Relaxed structures from a DFT study of these cases:
- (cyclopentadienyl)tris(dimethylamido)hafnium adsorbed on a full inhibitor layer of pyridine (bound by pyridine → C5H4N* + ½ H2; 4.7 per nm²) on bare Cu(111)
- the reaction HfCp(NMe2)3 → C11H22HfN3* + H* (by C-H scission; HfCp(NMe2)3 = (cyclopentadienyl)tris(dimethylamido)hafnium) at a full inhibitor layer of pyridine (bound by pyridine → C5H4N* + ½ H2; 4.7 per nm²) on bare Cu(111)
- the reaction HfCp(NMe2)3 → Hf(C5H5)(NMe2)2* + NMe2* (HfCp(NMe2)3 = (cyclopentadienyl)tris(dimethylamido)hafnium) at a full inhibitor layer of pyridine (bound by pyridine → C5H4N* + ½ H2; 4.7 per nm²) on bare Cu(111)
- the reaction [C5H4N]* + HfCp(NMe2)3 → NMe2* + [C5H4N]Hf(C5H5)(NMe2)2* (HfCp(NMe2)3 = (cyclopentadienyl)tris(dimethylamido)hafnium) at a full inhibitor layer of pyridine (bound by pyridine → C5H4N* + ½ H2; 4.7 per nm²) on bare Cu(111)
- (cyclopentadienyl)tris(dimethylamido)hafnium adsorbed on a full inhibitor layer of pyridine (bound by pyridine → C5H4N* + ½ H2; 4.7 per nm²), less one molecule per cell, on bare Cu(111)
- the reaction HfCp(NMe2)3 → C11H22HfN3* + H* (by C-H scission; HfCp(NMe2)3 = (cyclopentadienyl)tris(dimethylamido)hafnium) at a full inhibitor layer of pyridine (bound by pyridine → C5H4N* + ½ H2; 4.7 per nm²), less one molecule per cell, on bare Cu(111)
- the reaction HfCp(NMe2)3 → Hf(C5H5)(NMe2)2* + NMe2* (HfCp(NMe2)3 = (cyclopentadienyl)tris(dimethylamido)hafnium) at a full inhibitor layer of pyridine (bound by pyridine → C5H4N* + ½ H2; 4.7 per nm²), less one molecule per cell, on bare Cu(111)
- the reaction [C5H4N]* + HfCp(NMe2)3 → NMe2* + [C5H4N]Hf(C5H5)(NMe2)2* (HfCp(NMe2)3 = (cyclopentadienyl)tris(dimethylamido)hafnium) at a full inhibitor layer of pyridine (bound by pyridine → C5H4N* + ½ H2; 4.7 per nm²), less one molecule per cell, on bare Cu(111)

They can include metastable forms and reference structures, such as a clean host or a free molecule. Learned potentials proposed many of the starting structures, and made any amorphous part.

A slab (C41Cu108H47HfN9), relaxed in r2SCAN+rVV10 with the first 54 atoms held:
206
Lattice="13.0813 0 0 -6.5407 11.3288 0 0 0 30" pbc="T T F"
Cu 2.907 0 6
Cu 7.267 0 6
Cu 11.628 0 6
Cu 0.727 1.259 6
Cu 5.087 1.259 6
Cu 9.448 1.259 6
Cu -1.454 2.518 6
Cu 2.907 2.518 6
Cu 7.267 2.518 6
Cu 0.727 3.776 6
Cu 5.087 3.776 6
Cu 9.448 3.776 6
Cu -1.454 5.035 6
Cu 2.907 5.035 6
Cu 7.267 5.035 6
Cu -3.634 6.294 6
Cu 0.727 6.294 6
Cu 5.087 6.294 6
Cu -1.454 7.553 6
Cu 2.907 7.553 6
Cu 7.267 7.553 6
Cu -3.634 8.811 6
Cu 0.727 8.811 6
Cu 5.087 8.811 6
Cu -5.814 10.07 6
Cu -1.453 10.07 6
Cu 2.907 10.07 6
Cu 1.454 0 8.056
Cu 5.814 0 8.056
Cu 10.174 0 8.056
Cu -0.727 1.259 8.056
Cu 3.634 1.259 8.056
Cu 7.994 1.259 8.056
Cu 1.454 2.518 8.056
Cu 5.814 2.518 8.056
Cu 10.174 2.518 8.056
Cu -0.727 3.776 8.056
Cu 3.634 3.776 8.056
Cu 7.994 3.776 8.056
Cu -2.907 5.035 8.056
Cu 1.454 5.035 8.056
Cu 5.814 5.035 8.056
Cu -0.727 6.294 8.056
Cu 3.634 6.294 8.056
Cu 7.994 6.294 8.056
Cu -2.907 7.553 8.056
Cu 1.454 7.553 8.056
Cu 5.814 7.553 8.056
Cu -5.087 8.811 8.056
Cu -0.727 8.811 8.056
Cu 3.634 8.811 8.056
Cu -2.907 10.07 8.056
Cu 1.454 10.07 8.056
Cu 5.814 10.07 8.056
Cu 2.169 1.245 10.048
Cu -0.007 0.012 10.1
Cu 8.714 0.015 10.143
Cu 6.547 1.242 10.051
Cu 4.36 2.485 10.149
Cu 8.744 2.503 10.1
Cu 6.516 3.777 10.134
Cu 10.902 3.772 10.054
Cu 0.019 5.013 10.136
Cu 4.357 4.998 10.09
Cu 8.703 5.023 10.141
Cu -2.221 6.283 10.089
Cu 2.177 6.272 10.066
Cu -0.009 7.539 10.055
Cu 8.702 7.533 10.05
Cu 4.351 7.553 10.125
Cu -2.176 8.817 10.106
Cu 2.178 8.809 10.054
Cu 6.527 8.783 10.134
Cu -4.395 10.052 10.071
Cu -0.012 10.051 10.142
Cu 4.38 10.061 10.115
Cu -2.163 11.311 10.102
Cu 10.902 1.249 10.153
Cu -0.011 2.513 10.17
Cu 2.175 3.757 10.151
Cu 6.515 6.273 10.156
Cu 7.296 2.478 12.032
Cu -3.628 11.262 12.038
Cu 2.921 2.386 12.145
Cu 9.494 3.805 12.133
Cu -1.466 5.105 12.081
Cu 2.89 5.074 12.122
Cu -1.469 7.53 12.087
Cu 2.852 7.576 12.109
Cu -3.667 8.819 12.063
Cu 0.728 8.794 12.127
Cu 2.905 10.039 12.079
Cu -5.798 10.082 12.126
Cu 11.679 0.033 12.179
Cu 5.16 1.181 12.161
Cu 9.422 1.155 12.239
Cu 0.779 1.251 12.177
Cu -1.473 2.62 12.184
Cu 5.072 3.636 12.231
Cu 7.225 4.917 12.218
Cu 0.693 6.325 12.153
Cu 5.019 6.259 12.157
Cu -3.63 6.365 12.187
Cu 7.314 7.529 12.172
Cu 5.092 8.72 12.209
Cu 0.714 11.302 12.195
Cu 0.691 3.876 12.284
Cu -1.521 9.936 12.274
H 1.434 7.562 13.082
C 6.115 0.365 13.839
C 1.852 2.038 13.82
C 10.306 3.074 13.831
C 4.109 5.543 13.801
C 8.253 6.722 13.84
C 5.558 10.691 13.952
N 9.77 1.837 14.085
N 1.132 3.168 14.125
N 4.497 4.252 14.057
N 7.633 5.52 14.082
N 5.509 9.328 14.066
N -1.193 10.596 14.154
H 2.852 0.326 14.648
H 7.15 2.053 14.653
H -2.05 4.881 14.739
H 3.358 7.345 14.7
H -3.957 8.448 14.768
H 1.6 9.019 14.792
C 2.281 1.219 14.882
C 6.554 1.18 14.896
C 10.631 3.889 14.932
C 3.674 6.324 14.887
H 12.36 1.189 15.047
C 8.663 7.483 14.952
H -0.561 7.848 14.951
C 12.303 0.11 15.12
H 0.622 6.562 15.13
H 5.717 7.635 15.22
C 5.701 8.717 15.239
C 9.59 1.395 15.328
C 4.412 3.736 15.287
C 7.451 5.068 15.321
H 9.185 0.391 15.422
H 4.666 2.689 15.382
C 0.82 3.463 15.388
H 6.976 4.098 15.414
C -1.539 10.332 15.413
H 0.232 4.363 15.533
H -2.17 9.46 15.565
C -0.007 7.264 15.693
C 1.634 8.943 15.878
C 6.234 0.884 16.212
C 1.966 1.529 16.194
C 10.405 3.449 16.228
C 3.687 5.827 16.178
C 8.443 7.031 16.245
H -0.718 6.7 16.302
C 9.881 2.177 16.438
C 4.039 4.495 16.385
C 7.832 5.796 16.44
C 5.866 9.426 16.418
H 2.343 9.546 16.433
C 5.881 10.816 16.354
C 1.208 2.665 16.457
N 0.827 8.125 16.533
C -1.115 11.112 16.482
H 2.296 0.884 17.003
H 6.594 1.517 17.019
H 3.414 6.475 17.004
H 10.625 4.094 17.073
H -4.358 7.644 17.095
H 12.552 0.083 17.253
H 9.706 1.793 17.436
H 4.016 4.041 17.369
H 1.415 5.213 17.448
H 7.649 5.398 17.431
H 6.001 8.892 17.352
H 0.92 2.933 17.466
H -1.386 10.842 17.493
H -2.112 7.889 17.778
H 1.073 10.669 18.239
H 2.824 10.904 18.181
H -2.9 9.389 18.26
H -1.075 5.479 18.444
C 1.156 5.585 18.427
C -2.268 8.563 18.626
Hf 0.711 8.031 18.672
C 1.994 10.59 18.83
C -0.154 5.726 18.954
N -1.007 9.041 19.145
H 3.142 6.058 19.309
N 2.196 9.233 19.324
C 2.067 6.03 19.41
H -2.856 8.019 19.385
H 4.287 9.424 19.469
H 1.919 11.312 19.657
H -1.754 10.857 19.928
C 3.42 9.142 20.084
C -1.196 9.961 20.243
C -0.048 6.262 20.262
H 3.58 8.128 20.447
C 1.323 6.454 20.54
H -0.235 10.288 20.644
H -0.871 6.502 20.918
H 3.404 9.818 20.951
H -1.768 9.505 21.069
H 1.73 6.869 21.451

A slab (C41Cu108H47HfN9), relaxed in r2SCAN+rVV10 with the first 54 atoms held:
206
Lattice="13.0813 0 0 -6.5407 11.3288 0 0 0 30" pbc="T T F"
Cu 2.907 0 6
Cu 7.267 0 6
Cu 11.628 0 6
Cu 0.727 1.259 6
Cu 5.087 1.259 6
Cu 9.448 1.259 6
Cu -1.454 2.518 6
Cu 2.907 2.518 6
Cu 7.267 2.518 6
Cu 0.727 3.776 6
Cu 5.087 3.776 6
Cu 9.448 3.776 6
Cu -1.454 5.035 6
Cu 2.907 5.035 6
Cu 7.267 5.035 6
Cu -3.634 6.294 6
Cu 0.727 6.294 6
Cu 5.087 6.294 6
Cu -1.454 7.553 6
Cu 2.907 7.553 6
Cu 7.267 7.553 6
Cu -3.634 8.811 6
Cu 0.727 8.811 6
Cu 5.087 8.811 6
Cu -5.814 10.07 6
Cu -1.453 10.07 6
Cu 2.907 10.07 6
Cu 1.454 0 8.056
Cu 5.814 0 8.056
Cu 10.174 0 8.056
Cu -0.727 1.259 8.056
Cu 3.634 1.259 8.056
Cu 7.994 1.259 8.056
Cu 1.454 2.518 8.056
Cu 5.814 2.518 8.056
Cu 10.174 2.518 8.056
Cu -0.727 3.776 8.056
Cu 3.634 3.776 8.056
Cu 7.994 3.776 8.056
Cu -2.907 5.035 8.056
Cu 1.454 5.035 8.056
Cu 5.814 5.035 8.056
Cu -0.727 6.294 8.056
Cu 3.634 6.294 8.056
Cu 7.994 6.294 8.056
Cu -2.907 7.553 8.056
Cu 1.454 7.553 8.056
Cu 5.814 7.553 8.056
Cu -5.087 8.811 8.056
Cu -0.727 8.811 8.056
Cu 3.634 8.811 8.056
Cu -2.907 10.07 8.056
Cu 1.454 10.07 8.056
Cu 5.814 10.07 8.056
Cu 2.172 1.248 10.049
Cu 8.702 7.537 10.047
Cu -0.005 0.014 10.1
Cu 8.717 0.012 10.139
Cu 6.549 1.244 10.05
Cu 10.905 1.25 10.147
Cu 4.361 2.487 10.146
Cu 8.748 2.503 10.098
Cu -2.174 3.786 10.072
Cu 6.518 3.779 10.133
Cu 0.01 5.001 10.105
Cu 4.355 5 10.092
Cu 8.703 5.02 10.139
Cu -2.223 6.287 10.083
Cu 2.159 6.275 10.088
Cu -0.009 7.541 10.06
Cu 4.366 7.553 10.109
Cu -2.165 8.8 10.129
Cu 2.18 8.808 10.062
Cu 6.525 8.787 10.14
Cu -4.394 10.054 10.07
Cu -0.02 10.069 10.117
Cu 4.378 10.061 10.122
Cu -2.165 11.31 10.1
Cu -0.009 2.513 10.168
Cu 2.181 3.763 10.151
Cu 6.517 6.272 10.153
Cu 7.3 2.484 12.03
Cu -3.626 11.266 12.04
Cu 2.929 2.39 12.144
Cu 9.497 3.807 12.139
Cu -1.465 5.1 12.103
Cu 2.876 5.111 12.142
Cu 5.025 6.262 12.15
Cu -1.454 7.532 12.15
Cu 2.846 7.581 12.083
Cu -3.663 8.821 12.061
Cu 0.738 8.808 12.079
Cu 2.895 10.023 12.098
Cu -5.795 10.084 12.128
Cu 11.682 0.033 12.177
Cu 9.43 1.148 12.223
Cu 0.786 1.246 12.177
Cu 5.163 1.184 12.153
Cu -1.469 2.619 12.181
Cu 5.067 3.641 12.227
Cu 0.713 3.855 12.246
Cu 7.225 4.915 12.219
Cu 0.703 6.333 12.158
Cu -3.653 6.369 12.167
Cu 7.304 7.542 12.17
Cu 5.082 8.724 12.222
Cu 0.719 11.309 12.186
Cu -1.516 9.945 12.271
H -0.762 6.279 13.116
C 6.126 0.386 13.83
C 1.847 2.049 13.816
C 10.287 3.07 13.84
C 4.102 5.539 13.789
C 8.224 6.742 13.828
C 5.573 10.698 13.951
N 9.766 1.822 14.068
N 1.128 3.184 14.103
N 4.503 4.253 14.057
N 7.621 5.534 14.083
N 5.517 9.336 14.078
N -1.171 10.611 14.147
H 7.156 2.08 14.638
H 2.859 0.358 14.672
H 3.388 7.361 14.671
H -3.963 8.468 14.736
H -2.08 4.858 14.795
H -0.194 8.109 14.792
H 1.961 9.153 14.837
C 6.568 1.203 14.884
C 2.287 1.254 14.891
C 3.703 6.342 14.871
C 8.664 7.501 14.93
H -0.696 1.206 15.029
C 10.61 3.859 14.961
C 12.327 0.127 15.111
H 0.841 6.72 15.098
H 5.728 7.654 15.247
C 9.588 1.349 15.299
C 4.441 3.758 15.296
C 7.473 5.079 15.325
C 5.716 8.736 15.255
H 9.188 0.342 15.37
H 4.694 2.713 15.404
C 0.827 3.509 15.361
H 7.009 4.105 15.428
C -1.503 10.34 15.409
H 0.243 4.415 15.489
C 0.224 7.484 15.587
H -2.125 9.461 15.562
C 1.929 9.061 15.923
H -0.601 6.992 16.109
C 6.265 0.898 16.202
C 1.981 1.593 16.199
C 10.391 3.385 16.247
C 3.754 5.87 16.171
C 8.479 7.045 16.227
C 5.913 10.844 16.35
C 9.874 2.107 16.427
C 1.222 2.733 16.443
C 4.098 4.538 16.39
C 7.876 5.809 16.435
C 5.895 9.455 16.427
N 1.037 8.279 16.51
H 2.643 9.606 16.527
C -1.074 11.121 16.475
H 2.32 0.968 17.019
H 6.628 1.531 17.007
H 3.517 6.538 16.993
H 10.612 4.008 17.108
H -4.3 7.656 17.071
H 12.593 0.119 17.242
H 1.49 5.321 17.303
H 9.701 1.698 17.416
H 0.946 3.023 17.449
H 4.097 4.1 17.382
H 7.718 5.409 17.43
H 6.036 8.929 17.364
H -1.331 10.846 17.489
H -2.055 7.941 17.712
H -1.041 5.577 18.18
H -2.854 9.421 18.236
C 1.186 5.645 18.285
H 1.204 10.68 18.293
H 2.956 10.898 18.354
Hf 0.775 8.076 18.63
C -2.213 8.592 18.578
C -0.147 5.779 18.752
C 2.084 10.579 18.942
N -0.955 9.069 19.106
C 2.051 6.022 19.337
H 3.13 6.038 19.292
H -2.793 8.023 19.324
N 2.243 9.209 19.417
H 4.324 9.359 19.686
H 1.959 11.284 19.777
H -1.723 10.859 19.924
C -0.102 6.239 20.092
C 3.418 9.078 20.242
C -1.157 9.962 20.223
C 1.255 6.396 20.45
H 3.537 8.053 20.588
H -0.201 10.29 20.635
H -0.955 6.46 20.715
H -1.727 9.483 21.036
H 3.363 9.734 21.124
H 1.619 6.753 21.401

A slab (C41Cu108H47HfN9, net moment 0.9 μB), relaxed in r2SCAN+rVV10 with the first 54 atoms held:
206
Lattice="13.0813 0 0 -6.5407 11.3288 0 0 0 30" pbc="T T F"
Cu 2.907 0 6
Cu 7.267 0 6
Cu 11.628 0 6
Cu 0.727 1.259 6
Cu 5.087 1.259 6
Cu 9.448 1.259 6
Cu -1.454 2.518 6
Cu 2.907 2.518 6
Cu 7.267 2.518 6
Cu 0.727 3.776 6
Cu 5.087 3.776 6
Cu 9.448 3.776 6
Cu -1.454 5.035 6
Cu 2.907 5.035 6
Cu 7.267 5.035 6
Cu -3.634 6.294 6
Cu 0.727 6.294 6
Cu 5.087 6.294 6
Cu -1.454 7.553 6
Cu 2.907 7.553 6
Cu 7.267 7.553 6
Cu -3.634 8.811 6
Cu 0.727 8.811 6
Cu 5.087 8.811 6
Cu -5.814 10.07 6
Cu -1.453 10.07 6
Cu 2.907 10.07 6
Cu 1.454 0 8.056
Cu 5.814 0 8.056
Cu 10.174 0 8.056
Cu -0.727 1.259 8.056
Cu 3.634 1.259 8.056
Cu 7.994 1.259 8.056
Cu 1.454 2.518 8.056
Cu 5.814 2.518 8.056
Cu 10.174 2.518 8.056
Cu -0.727 3.776 8.056
Cu 3.634 3.776 8.056
Cu 7.994 3.776 8.056
Cu -2.907 5.035 8.056
Cu 1.454 5.035 8.056
Cu 5.814 5.035 8.056
Cu -0.727 6.294 8.056
Cu 3.634 6.294 8.056
Cu 7.994 6.294 8.056
Cu -2.907 7.553 8.056
Cu 1.454 7.553 8.056
Cu 5.814 7.553 8.056
Cu -5.087 8.811 8.056
Cu -0.727 8.811 8.056
Cu 3.634 8.811 8.056
Cu -2.907 10.07 8.056
Cu 1.454 10.07 8.056
Cu 5.814 10.07 8.056
Cu 2.17 1.246 10.049
Cu 6.547 1.244 10.05
Cu 8.702 7.533 10.049
Cu -0.006 0.013 10.099
Cu 8.715 0.015 10.142
Cu 4.361 2.486 10.149
Cu 8.744 2.504 10.1
Cu -2.179 3.772 10.055
Cu 6.517 3.778 10.136
Cu 0.019 5.013 10.136
Cu 4.357 4.999 10.09
Cu 8.703 5.023 10.142
Cu -2.22 6.283 10.089
Cu 2.177 6.272 10.067
Cu -0.009 7.539 10.056
Cu 4.351 7.553 10.126
Cu -2.176 8.818 10.106
Cu 2.178 8.809 10.055
Cu 6.527 8.784 10.134
Cu -4.395 10.052 10.072
Cu -0.012 10.051 10.142
Cu 4.38 10.062 10.115
Cu -2.163 11.312 10.1
Cu 10.902 1.25 10.152
Cu -0.01 2.514 10.171
Cu 2.176 3.758 10.151
Cu 6.516 6.273 10.155
Cu 7.298 2.48 12.032
Cu -3.628 11.263 12.037
Cu 2.923 2.388 12.143
Cu 9.496 3.804 12.136
Cu -1.466 5.105 12.081
Cu 2.892 5.075 12.124
Cu -1.47 7.53 12.089
Cu 2.851 7.576 12.111
Cu -3.668 8.819 12.061
Cu 0.725 8.796 12.13
Cu 2.904 10.039 12.081
Cu -5.8 10.085 12.127
Cu 11.68 0.034 12.176
Cu 5.16 1.183 12.158
Cu 9.422 1.154 12.236
Cu 0.781 1.252 12.178
Cu -1.473 2.619 12.185
Cu 5.075 3.639 12.231
Cu 7.228 4.918 12.221
Cu 0.692 6.326 12.154
Cu 5.02 6.258 12.157
Cu -3.631 6.364 12.184
Cu 7.313 7.531 12.169
Cu 5.09 8.72 12.209
Cu 0.713 11.305 12.19
Cu 0.692 3.877 12.283
Cu -1.521 9.936 12.27
H 1.431 7.566 13.078
C 6.098 0.374 13.835
C 1.856 2.04 13.82
C 10.311 3.064 13.832
C 4.111 5.538 13.801
C 8.248 6.733 13.835
C 5.567 10.691 13.948
N 9.767 1.83 14.083
N 1.137 3.171 14.123
N 4.506 4.25 14.059
N 7.636 5.529 14.085
N 5.51 9.329 14.064
N -1.186 10.59 14.146
H 2.863 0.333 14.651
H 7.124 2.065 14.654
H -2.031 4.863 14.747
H 3.341 7.337 14.699
H -3.96 8.466 14.75
C 2.291 1.226 14.883
C 6.544 1.18 14.894
C 10.642 3.873 14.935
C 3.668 6.319 14.883
C 8.664 7.5 14.94
H 1.702 9.029 14.894
H 12.375 1.191 15.039
H -0.446 7.854 15.021
C 12.313 0.112 15.114
H 0.729 6.566 15.234
H 5.701 7.637 15.223
C 5.694 8.72 15.239
C 9.583 1.383 15.324
C 4.424 3.737 15.29
C 7.464 5.081 15.327
H 9.173 0.382 15.416
H 4.687 2.693 15.389
C 0.834 3.475 15.387
H 6.993 4.11 15.428
C -1.496 10.294 15.406
H 0.255 4.38 15.531
H -2.104 9.406 15.556
C 0.092 7.274 15.779
C 1.742 8.953 15.977
C 6.255 0.856 16.211
C 1.981 1.542 16.195
C 10.416 3.429 16.23
C 3.678 5.823 16.175
C 8.456 7.051 16.237
C 5.888 10.819 16.349
C 9.883 2.16 16.435
C 4.042 4.496 16.385
C 7.85 5.816 16.44
H -0.642 6.709 16.362
C 5.862 9.43 16.416
C 1.225 2.679 16.456
H 2.455 9.546 16.535
C -1.064 11.064 16.479
N 0.893 8.136 16.644
H 2.315 0.901 17.006
H 6.623 1.481 17.021
H 3.387 6.47 16.997
H 10.646 4.068 17.077
H -4.336 7.667 17.082
H 12.56 0.086 17.247
H 9.708 1.774 17.432
H 4.019 4.044 17.37
H 7.675 5.422 17.434
H 5.989 8.897 17.352
H 0.945 2.953 17.466
H 1.43 5.222 17.536
H -1.296 10.763 17.492
H -2.078 7.953 17.763
H -2.889 9.418 18.317
H 1.1 10.677 18.314
H 2.848 10.93 18.288
H -1.054 5.501 18.539
C 1.176 5.589 18.518
C -2.248 8.581 18.644
Hf 0.743 8.047 18.735
C 2.01 10.609 18.923
C -0.13 5.743 19.045
N -0.998 9.042 19.199
H 3.166 6.063 19.389
H -2.84 7.991 19.367
N 2.214 9.254 19.419
C 2.092 6.039 19.495
H 4.304 9.449 19.583
H 8.453 0.002 19.748
H -1.777 10.8 20.075
C 3.43 9.167 20.19
C -1.207 9.895 20.345
C -0.019 6.281 20.352
C 1.353 6.468 20.627
H 3.587 8.154 20.558
H -0.251 10.216 20.765
H -0.84 6.531 21.008
H -1.774 9.39 21.145
H 3.407 9.846 21.055
H 1.763 6.885 21.534
